Relaxed structures: P63/mmc ScTe(10-11) on P42/mnm MoO2(100)

2 cells of ScTe(10-11) on 9 of MoO2(100), with [1-210] along [001]; the film is strained by +4.9% and −2.4% in the plane and −0.9% along its normal. The learned potential PET-MAD placed the film on the substrate, for up to three pairs of terminations. DFT then relaxed up to 6 Å on each side of the interface, with the rest of the substrate held and the rest of the film rigid, and the same atoms of each slab alone.

The interface (45 Mo, 90 O, 32 Sc and 32 Te atoms), relaxed in r2SCAN+rVV10:
199
Lattice="-8.1171 0 0 -2.7057 -14.7359 0 0 0 40.32" pbc="T T F"
O -9.476 -14.564 7.172
O -6.77 -14.564 7.172
O -4.064 -14.564 7.172
O -9.476 -9.652 7.172
O -6.77 -9.652 7.172
O -4.064 -9.652 7.172
O -6.77 -4.741 7.172
O -4.064 -4.741 7.172
O -1.359 -4.741 7.172
Mo -8.121 -14.717 8.513
Mo -5.415 -14.717 8.513
Mo -2.71 -14.717 8.513
Mo -8.121 -9.805 8.513
Mo -5.415 -9.805 8.513
Mo -2.71 -9.805 8.513
Mo -8.121 -4.893 8.513
Mo -5.415 -4.893 8.513
Mo -2.71 -4.893 8.513
O -9.471 -10.96 9.385
O -6.766 -10.96 9.385
O -4.06 -10.96 9.385
O -6.766 -6.048 9.385
O -4.06 -6.048 9.385
O -1.354 -6.048 9.385
O -6.766 -1.136 9.385
O -4.06 -1.136 9.385
O -1.354 -1.136 9.385
O -8.117 -13.339 9.756
O -5.411 -13.339 9.756
O -2.705 -13.339 9.756
O -8.117 -8.427 9.756
O -5.411 -8.427 9.756
O -2.705 -8.427 9.756
O -8.117 -3.515 9.756
O -5.411 -3.515 9.756
O -2.705 -3.515 9.756
Mo -9.471 -12.293 10.929
Mo -6.765 -12.293 10.929
Mo -4.059 -12.293 10.929
Mo -9.471 -7.381 10.929
Mo -6.765 -7.381 10.929
Mo -4.059 -7.381 10.929
Mo -6.765 -2.469 10.929
Mo -4.059 -2.469 10.929
Mo -1.354 -2.469 10.929
O -8.118 -11.205 11.932
O -5.412 -11.205 11.932
O -2.706 -11.205 11.932
O -8.118 -6.293 11.932
O -5.412 -6.293 11.932
O -2.706 -6.293 11.932
O -8.118 -1.381 11.932
O -5.412 -1.381 11.932
O -2.707 -1.381 11.932
O -9.47 -13.668 12.254
O -6.764 -13.668 12.254
O -4.058 -13.668 12.254
O -9.47 -8.756 12.254
O -6.764 -8.756 12.254
O -4.058 -8.756 12.254
O -6.764 -3.844 12.254
O -4.058 -3.844 12.254
O -1.353 -3.844 12.254
Mo -8.117 -9.824 13.345
Mo -5.411 -9.824 13.345
Mo -2.706 -9.824 13.345
Mo -8.117 -4.912 13.345
Mo -5.411 -4.912 13.345
Mo -2.706 -4.912 13.345
Mo -5.411 0 13.345
Mo -2.706 0 13.345
Mo 0 0 13.345
O -9.456 -10.867 14.434
O -6.782 -10.869 14.437
O -4.073 -10.872 14.439
O -4.064 -1.062 14.399
O -6.771 -1.047 14.405
O -1.341 -1.039 14.41
O -6.757 -5.956 14.465
O -4.061 -5.96 14.481
O -1.362 -5.958 14.474
O -8.12 -3.498 14.629
O -8.109 -13.352 14.682
O -5.433 -13.324 14.71
O -2.703 -13.311 14.731
O -8.113 -8.42 14.736
O -5.41 -8.434 14.683
O -2.69 -8.418 14.714
O -5.43 -3.509 14.652
O -2.714 -3.487 14.657
Mo -4.103 -2.469 15.727
Mo -1.31 -2.46 15.731
Mo -6.827 -12.256 15.811
Mo -9.362 -12.242 15.787
Mo -4.091 -12.247 15.777
Mo -9.454 -7.366 15.764
Mo -6.684 -7.375 15.824
Mo -4.114 -7.396 15.809
Mo -6.795 -2.459 15.758
O -2.717 -1.454 16.762
O -5.436 -1.434 16.826
O -2.683 -11.385 16.906
O -8.123 -1.41 16.886
O -5.447 -11.325 16.961
O -8.11 -11.225 17.039
O -4.038 -9.082 16.981
O -8.117 -6.459 17.007
O -1.303 -3.906 17.017
O -9.421 -13.738 17.132
O -4.187 -13.732 17.122
O -2.714 -6.48 17.078
O -5.38 -6.393 17.06
O -6.787 -3.93 17.055
O -4.072 -3.837 17.125
O -6.814 -13.796 17.182
O -6.724 -8.83 17.214
O -9.452 -8.762 17.286
Mo -2.752 -14.666 18.098
Mo -8.134 -4.907 18.113
Mo -2.746 -0.133 18.145
Mo -5.461 -0.094 18.198
Mo -5.347 -9.871 18.264
Mo -2.735 -9.94 18.275
Mo -8.06 -9.779 18.346
Mo -5.369 -4.809 18.273
Mo -2.683 -4.689 18.316
Sc -2.318 -7.34 18.881
O -3.96 -8.541 19.329
O -6.758 -5.95 19.533
O -6.793 -14.514 19.609
O -9.568 -14.346 19.589
O -3.961 -5.888 19.633
O -4.092 -14.362 19.666
O -9.493 -9.147 19.727
O -1.284 -5.787 19.684
O -6.569 -9.149 19.797
Te -2.056 -2.5 19.765
Te -5.883 -2.605 19.907
Sc -5.41 -7.335 19.98
Te -3.969 -11.408 20.363
Sc -8.008 -0.824 20.644
Sc -7.971 -4.994 20.826
Sc -5.629 -13.669 20.896
Sc -3.839 -4.341 20.923
Te -8.119 -12.011 21.187
Sc -1.843 -9.808 21.53
Sc -6.153 -9.997 21.637
Te -3.965 -7.992 22.612
Te -7.989 -7.89 22.616
Te -5.875 -4.32 23.058
Te -1.783 -4.249 23.059
Te -3.506 -0.473 23.251
Te -7.582 -0.388 23.386
Sc -8.093 -13.082 23.957
Sc -4.174 -13.148 24.057
Te -10.142 -11.121 24.512
Te -6.046 -11.076 24.565
Sc -7.92 -5.686 24.586
Sc -3.848 -5.681 24.582
Sc -5.641 -1.952 24.873
Sc -1.602 -1.925 24.892
Sc -8.033 -9.216 25.397
Sc -3.974 -9.216 25.397
Te -5.9 -7.104 26.104
Te -1.841 -7.104 26.104
Te -7.75 -3.346 26.375
Te -3.691 -3.346 26.375
Te -8.246 -14.325 26.645
Te -4.187 -14.325 26.645
Sc -10.171 -12.213 27.353
Sc -6.113 -12.213 27.353
Sc -5.779 -4.686 27.937
Sc -1.72 -4.686 27.937
Te -8.055 -10.209 28.022
Te -3.996 -10.209 28.022
Sc -7.61 -1.038 28.217
Sc -3.552 -1.038 28.217
Sc -5.944 -8.322 28.959
Sc -1.885 -8.322 28.959
Te -7.864 -6.162 29.438
Te -3.805 -6.162 29.438
Te -5.641 -2.52 29.757
Te -1.582 -2.52 29.757
Te -10.186 -13.363 30.179
Te -6.128 -13.363 30.179
Sc -8.056 -11.202 30.575
Sc -3.998 -11.202 30.575
Sc -7.733 -3.847 31.481
Sc -3.674 -3.847 31.481
Sc -5.537 -0.403 31.544
Sc -1.479 -0.403 31.544
Te -5.955 -9.463 31.745
Te -1.896 -9.463 31.745
Sc -7.899 -7.343 31.948
Sc -3.84 -7.343 31.948
Te -5.791 -5.432 32.944
Te -1.733 -5.432 32.944
Te -7.591 -1.468 33.211
Te -3.533 -1.468 33.211

The strained slab of P63/mmc ScTe(10-11) alone (32 Sc and 32 Te atoms), relaxed in r2SCAN+rVV10:
64
Lattice="-8.1171 0 0 -2.7057 -14.7359 0 0 0 26.88" pbc="T T F"
Te -5.648 -1.313 6.767
Te -1.553 -1.23 6.756
Sc -10.251 -14.061 7.746
Sc -6.296 -14.085 7.716
Te -4.162 -11.995 7.833
Te -8.198 -11.898 7.903
Sc -1.431 -6.177 8.249
Sc -6.385 -6.275 8.345
Sc -7.834 -2.926 8.287
Sc -3.582 -2.568 8.368
Sc -2.165 -10.257 9.051
Sc -6.02 -10.196 9.059
Te -3.98 -7.899 9.313
Te -8.093 -8.191 9.605
Te -5.719 -4.025 9.884
Te -1.774 -4.064 10.003
Te -7.652 -0.529 10.246
Te -3.575 -0.413 10.306
Sc -8.3 -13.101 10.675
Sc -4.112 -13.059 10.669
Sc -7.866 -5.667 11.268
Sc -3.86 -5.676 11.346
Te -10.17 -11.19 11.647
Te -6.119 -11.234 11.621
Sc -5.674 -1.93 11.858
Sc -1.632 -1.92 11.857
Sc -8.051 -9.209 12.324
Sc -3.992 -9.209 12.324
Te -5.918 -7.097 13.032
Te -1.859 -7.097 13.032
Te -7.767 -3.34 13.302
Te -3.709 -3.34 13.302
Te -8.264 -14.319 13.573
Te -4.205 -14.319 13.573
Sc -10.189 -12.206 14.28
Sc -6.131 -12.206 14.28
Te -8.072 -10.203 14.949
Te -4.014 -10.203 14.949
Sc -5.797 -4.679 14.864
Sc -1.738 -4.679 14.864
Sc -7.628 -1.031 15.145
Sc -3.57 -1.031 15.145
Sc -5.961 -8.315 15.886
Sc -1.903 -8.315 15.886
Te -7.881 -6.155 16.366
Te -3.823 -6.155 16.366
Te -5.659 -2.513 16.684
Te -1.6 -2.513 16.684
Te -10.204 -13.356 17.107
Te -6.145 -13.356 17.107
Sc -8.074 -11.195 17.503
Sc -4.016 -11.195 17.503
Sc -7.751 -3.841 18.408
Sc -3.692 -3.841 18.408
Sc -5.555 -0.396 18.472
Sc -1.497 -0.396 18.472
Te -5.973 -9.456 18.672
Te -1.914 -9.456 18.672
Sc -7.917 -7.336 18.875
Sc -3.858 -7.336 18.875
Te -5.809 -5.425 19.872
Te -1.751 -5.425 19.872
Te -7.609 -1.461 20.138
Te -3.551 -1.461 20.138

The interface (45 Mo, 90 O, 32 Sc and 32 Te atoms), relaxed in r2SCAN+rVV10:
199
Lattice="-8.1171 0 0 -2.7057 -14.7359 0 0 0 40.32" pbc="T T F"
O -9.476 -14.564 6.895
O -6.77 -14.564 6.895
O -4.064 -14.564 6.895
O -9.476 -9.652 6.895
O -6.77 -9.652 6.895
O -4.064 -9.652 6.895
O -6.77 -4.741 6.895
O -4.064 -4.741 6.895
O -1.359 -4.741 6.895
Mo -8.121 -14.717 8.235
Mo -5.415 -14.717 8.235
Mo -2.71 -14.717 8.235
Mo -8.121 -9.805 8.235
Mo -5.415 -9.805 8.235
Mo -2.71 -9.805 8.235
Mo -8.121 -4.893 8.235
Mo -5.415 -4.893 8.235
Mo -2.71 -4.893 8.235
O -9.471 -10.96 9.107
O -6.766 -10.96 9.107
O -4.06 -10.96 9.107
O -6.766 -6.048 9.107
O -4.06 -6.048 9.107
O -1.354 -6.048 9.107
O -6.766 -1.136 9.107
O -4.06 -1.136 9.107
O -1.354 -1.136 9.107
O -8.117 -13.339 9.478
O -5.411 -13.339 9.478
O -2.705 -13.339 9.478
O -8.117 -8.427 9.478
O -5.411 -8.427 9.478
O -2.705 -8.427 9.478
O -8.117 -3.515 9.478
O -5.411 -3.515 9.478
O -2.705 -3.515 9.478
Mo -9.471 -12.293 10.651
Mo -6.765 -12.293 10.651
Mo -4.059 -12.293 10.651
Mo -9.471 -7.381 10.651
Mo -6.765 -7.381 10.651
Mo -4.059 -7.381 10.651
Mo -6.765 -2.469 10.651
Mo -4.059 -2.469 10.651
Mo -1.354 -2.469 10.651
O -8.118 -11.205 11.655
O -5.412 -11.205 11.655
O -2.706 -11.205 11.655
O -8.118 -6.293 11.655
O -5.412 -6.293 11.655
O -2.706 -6.293 11.655
O -8.118 -1.381 11.655
O -5.412 -1.381 11.655
O -2.707 -1.381 11.655
O -9.47 -13.668 11.976
O -6.764 -13.668 11.976
O -4.058 -13.668 11.976
O -9.47 -8.756 11.976
O -6.764 -8.756 11.976
O -4.058 -8.756 11.976
O -6.764 -3.844 11.976
O -4.058 -3.844 11.976
O -1.353 -3.844 11.976
Mo -8.117 -9.824 13.067
Mo -5.411 -9.824 13.067
Mo -2.706 -9.824 13.067
Mo -8.117 -4.912 13.067
Mo -5.411 -4.912 13.067
Mo -2.706 -4.912 13.067
Mo -5.411 0 13.067
Mo -2.706 0 13.067
Mo 0 0 13.067
O -9.457 -10.907 14.103
O -6.762 -10.893 14.117
O -4.068 -10.901 14.114
O -6.763 -6.005 14.137
O -4.053 -5.991 14.128
O -1.358 -5.976 14.125
O -4.062 -1.064 14.154
O -1.352 -1.065 14.158
O -6.764 -1.046 14.16
O -8.094 -13.354 14.435
O -5.421 -13.36 14.431
O -2.708 -8.452 14.435
O -8.12 -3.511 14.445
O -5.407 -3.521 14.44
O -2.707 -13.335 14.472
O -8.121 -8.457 14.459
O -5.414 -8.464 14.477
O -2.711 -3.528 14.47
Mo -9.408 -12.261 15.458
Mo -4.136 -12.258 15.471
Mo -6.758 -12.246 15.487
Mo -6.775 -7.403 15.529
Mo -4.047 -7.388 15.5
Mo -1.362 -7.364 15.475
Mo -6.744 -2.435 15.498
Mo -4.074 -2.445 15.54
Mo -1.36 -2.447 15.528
O -2.682 -11.251 16.507
O -8.116 -11.181 16.583
O -5.392 -11.145 16.604
O -8.131 -6.302 16.581
O -5.406 -6.32 16.589
O -2.707 -6.286 16.644
O -8.113 -1.401 16.687
O -5.416 -1.38 16.713
O -2.709 -1.378 16.689
O -9.447 -13.639 16.935
O -4.084 -13.637 16.945
O -9.472 -8.708 16.894
O -4.055 -8.733 16.942
O -6.767 -3.849 16.865
O -6.755 -13.629 16.977
O -4.102 -3.805 16.994
O -1.323 -3.802 16.984
O -6.767 -8.725 17.073
Mo -2.613 -9.932 17.831
Mo -8.114 -14.698 17.941
Mo -5.421 -14.712 17.95
Mo -2.704 -14.709 17.877
Mo -8.011 -4.983 17.897
Mo -5.53 -4.99 17.901
Mo -2.707 -4.934 17.877
Mo -8.3 -9.888 17.973
Mo -5.372 -9.857 17.955
O -9.56 -11.085 19.025
O -3.992 -10.892 19.008
O -6.785 -6.179 19.03
O -6.785 -10.718 19.127
O -4.116 -5.568 19.231
O -1.297 -5.537 19.249
O -9.507 -14.678 19.422
O -4.004 -14.594 19.413
O -6.784 -14.584 19.473
Te -6.631 -3.22 20.056
Te -2.64 -2.825 20.08
Sc -2.74 -10.798 20.541
Te -8.922 -8.398 20.488
Te -4.787 -8.384 20.537
Sc -2.723 -6.012 20.51
Sc -2.7 -14.573 20.905
Sc -6.796 -6.349 20.892
Sc -6.859 -10.41 21.019
Sc -6.825 -14.548 21.403
Te -4.851 -12.445 21.925
Te -8.844 -12.46 21.956
Sc -8.654 -3.025 21.997
Sc -4.589 -3.095 22.078
Te -6.577 -1.433 23.302
Te -4.621 -5.587 23.354
Te -8.673 -5.514 23.362
Te -2.522 -1.499 23.399
Te -2.809 -9.274 23.847
Te -6.876 -9.254 23.891
Sc -4.898 -11.263 24.641
Sc -9.002 -11.276 24.662
Sc -2.562 -3.982 25.045
Sc -6.568 -3.941 25.007
Te -7.039 -13.256 25.258
Te -2.984 -13.266 25.253
Sc -8.862 -7.723 25.391
Sc -4.74 -7.721 25.401
Sc -6.444 -0.443 26.02
Sc -2.385 -0.443 26.02
Te -8.577 -2.555 26.727
Te -4.518 -2.555 26.727
Te -6.727 -6.312 26.997
Te -2.669 -6.312 26.997
Te -8.937 -10.069 27.268
Te -4.878 -10.069 27.268
Sc -7.011 -12.182 27.975
Sc -2.953 -12.182 27.975
Sc -8.704 -4.872 28.428
Sc -4.646 -4.872 28.428
Te -9.135 -14.17 28.627
Te -5.076 -14.17 28.627
Sc -6.835 -8.693 29.041
Sc -2.776 -8.693 29.041
Sc -4.481 -1.265 29.603
Sc -0.422 -1.265 29.603
Te -6.603 -3.389 29.976
Te -2.545 -3.389 29.976
Te -8.773 -6.987 30.347
Te -4.714 -6.987 30.347
Te -7.106 -11.177 30.825
Te -3.048 -11.177 30.825
Sc -9.183 -13.273 31.218
Sc -5.124 -13.273 31.218
Sc -9.122 -9.353 31.696
Sc -5.063 -9.353 31.696
Sc -6.678 -5.561 31.866
Sc -2.62 -5.561 31.866
Te -4.491 -0.228 32.43
Te -0.432 -0.228 32.43
Sc -6.575 -2.327 32.558
Sc -2.516 -2.327 32.558
Te -8.658 -4.263 33.539
Te -4.599 -4.263 33.539

The strained slab of P63/mmc ScTe(10-11) alone (32 Sc and 32 Te atoms), relaxed in r2SCAN+rVV10:
64
Lattice="-8.1171 0 0 -2.7057 -14.7359 0 0 0 26.88" pbc="T T F"
Te -6.582 -4.488 6.752
Te -2.525 -4.488 6.752
Te -8.845 -8.448 7.017
Te -4.787 -8.448 7.017
Sc -6.891 -10.352 7.997
Sc -2.833 -10.351 7.997
Te -9.006 -12.479 8.16
Te -4.947 -12.479 8.16
Sc -6.745 -6.837 8.444
Sc -2.686 -6.837 8.444
Sc -8.59 -3.458 8.446
Sc -4.531 -3.458 8.446
Sc -7.043 -14.181 9.329
Sc -2.985 -14.183 9.329
Te -6.478 -1.653 9.805
Te -2.42 -1.653 9.805
Te -8.708 -5.619 10.217
Te -4.65 -5.619 10.217
Te -6.855 -9.164 10.509
Te -2.796 -9.165 10.509
Sc -8.972 -11.309 10.958
Sc -4.916 -11.309 10.958
Sc -6.599 -4.023 11.661
Sc -2.541 -4.023 11.661
Te -7.041 -13.206 11.909
Te -2.982 -13.205 11.908
Sc -8.821 -7.747 12.125
Sc -4.763 -7.747 12.125
Sc -6.455 -0.484 12.594
Sc -2.396 -0.484 12.594
Te -8.588 -2.596 13.301
Te -4.529 -2.596 13.301
Te -6.738 -6.353 13.571
Te -2.679 -6.353 13.571
Te -8.947 -10.11 13.842
Te -4.889 -10.11 13.842
Sc -7.022 -12.223 14.549
Sc -2.963 -12.223 14.549
Sc -8.715 -4.913 15.002
Sc -4.657 -4.913 15.002
Te -9.146 -14.211 15.201
Te -5.087 -14.211 15.201
Sc -6.845 -8.733 15.615
Sc -2.787 -8.733 15.615
Sc -4.492 -1.306 16.177
Sc -0.433 -1.306 16.177
Te -6.614 -3.429 16.55
Te -2.556 -3.429 16.55
Te -8.784 -7.028 16.921
Te -4.725 -7.028 16.921
Te -7.117 -11.218 17.399
Te -3.058 -11.218 17.399
Sc -9.194 -13.314 17.793
Sc -5.135 -13.314 17.793
Sc -9.132 -9.394 18.27
Sc -5.074 -9.394 18.27
Sc -6.689 -5.602 18.44
Sc -2.631 -5.602 18.44
Te -4.502 -0.269 19.004
Te -0.443 -0.269 19.004
Sc -6.585 -2.368 19.132
Sc -2.527 -2.368 19.132
Te -8.669 -4.304 20.113
Te -4.61 -4.304 20.113
